Relaxed crystal structures

LuTi3H8 (Pm-3m), relaxed in r2SCAN:
{"group": "Pm-3m", "cell": {"a": 4.552}, "sites": [["Lu", "1a", 0, 0, 0], ["Ti", "3c", 0, 0.5, 0.5], ["H", "8g", 0.2648, 0.2648, 0.2648]]}

LuRuH3 (Pm-3m), relaxed in r2SCAN:
{"group": "Pm-3m", "cell": {"a": 3.586}, "sites": [["Lu", "1a", 0, 0, 0], ["Ru", "1b", 0.5, 0.5, 0.5], ["H", "3c", 0, 0.5, 0.5]]}

LuRhH3 (Pm-3m), relaxed in PBE:
{"group": "Pm-3m", "cell": {"a": 3.622}, "sites": [["Lu", "1a", 0, 0, 0], ["Rh", "1b", 0.5, 0.5, 0.5], ["H", "3c", 0, 0.5, 0.5]]}

LuIrH3 (Pm-3m), relaxed in PBE:
{"group": "Pm-3m", "cell": {"a": 3.646}, "sites": [["Lu", "1a", 0, 0, 0], ["Ir", "1b", 0.5, 0.5, 0.5], ["H", "3c", 0, 0.5, 0.5]]}

Lu3RuH8 (Pm-3m), relaxed in PBE:
{"group": "Pm-3m", "cell": {"a": 4.842}, "sites": [["Ru", "1a", 0, 0, 0], ["Lu", "3c", 0, 0.5, 0.5], ["H", "8g", 0.2284, 0.2284, 0.2284]]}

LuZr3 (Pm-3m), relaxed in r2SCAN:
{"group": "Pm-3m", "cell": {"a": 4.6}, "sites": [["Lu", "1a", 0, 0, 0], ["Zr", "3c", 0, 0.5, 0.5]]}

LuRh3H4 (Pm-3m), relaxed in PBE:
{"group": "Pm-3m", "cell": {"a": 4.173}, "sites": [["Lu", "1a", 0, 0, 0], ["Rh", "3c", 0, 0.5, 0.5], ["H", "1b", 0.5, 0.5, 0.5], ["H", "3d", 0.5, 0, 0]]}

LuRh3H4 (Pm-3m), relaxed in r2SCAN:
{"group": "Pm-3m", "cell": {"a": 4.142}, "sites": [["Lu", "1a", 0, 0, 0], ["Rh", "3c", 0, 0.5, 0.5], ["H", "1b", 0.5, 0.5, 0.5], ["H", "3d", 0.5, 0, 0]]}

LuSn3 (Pm-3m), relaxed in r2SCAN:
{"group": "Pm-3m", "cell": {"a": 4.655}, "sites": [["Lu", "1a", 0, 0, 0], ["Sn", "3c", 0, 0.5, 0.5]]}

LuRh3H8 (Pm-3m), relaxed in r2SCAN:
{"group": "Pm-3m", "cell": {"a": 4.49}, "sites": [["Lu", "1a", 0, 0, 0], ["Rh", "3c", 0, 0.5, 0.5], ["H", "8g", 0.281, 0.281, 0.281]]}

LuRu3H8 (Pm-3m), relaxed in r2SCAN:
{"group": "Pm-3m", "cell": {"a": 4.442}, "sites": [["Lu", "1a", 0, 0, 0], ["Ru", "3c", 0, 0.5, 0.5], ["H", "8g", 0.28, 0.28, 0.28]]}

LuNb3H8 (Pm-3m), relaxed in PBE:
{"group": "Pm-3m", "cell": {"a": 4.659}, "sites": [["Lu", "1a", 0, 0, 0], ["Nb", "3c", 0, 0.5, 0.5], ["H", "8g", 0.2613, 0.2613, 0.2613]]}
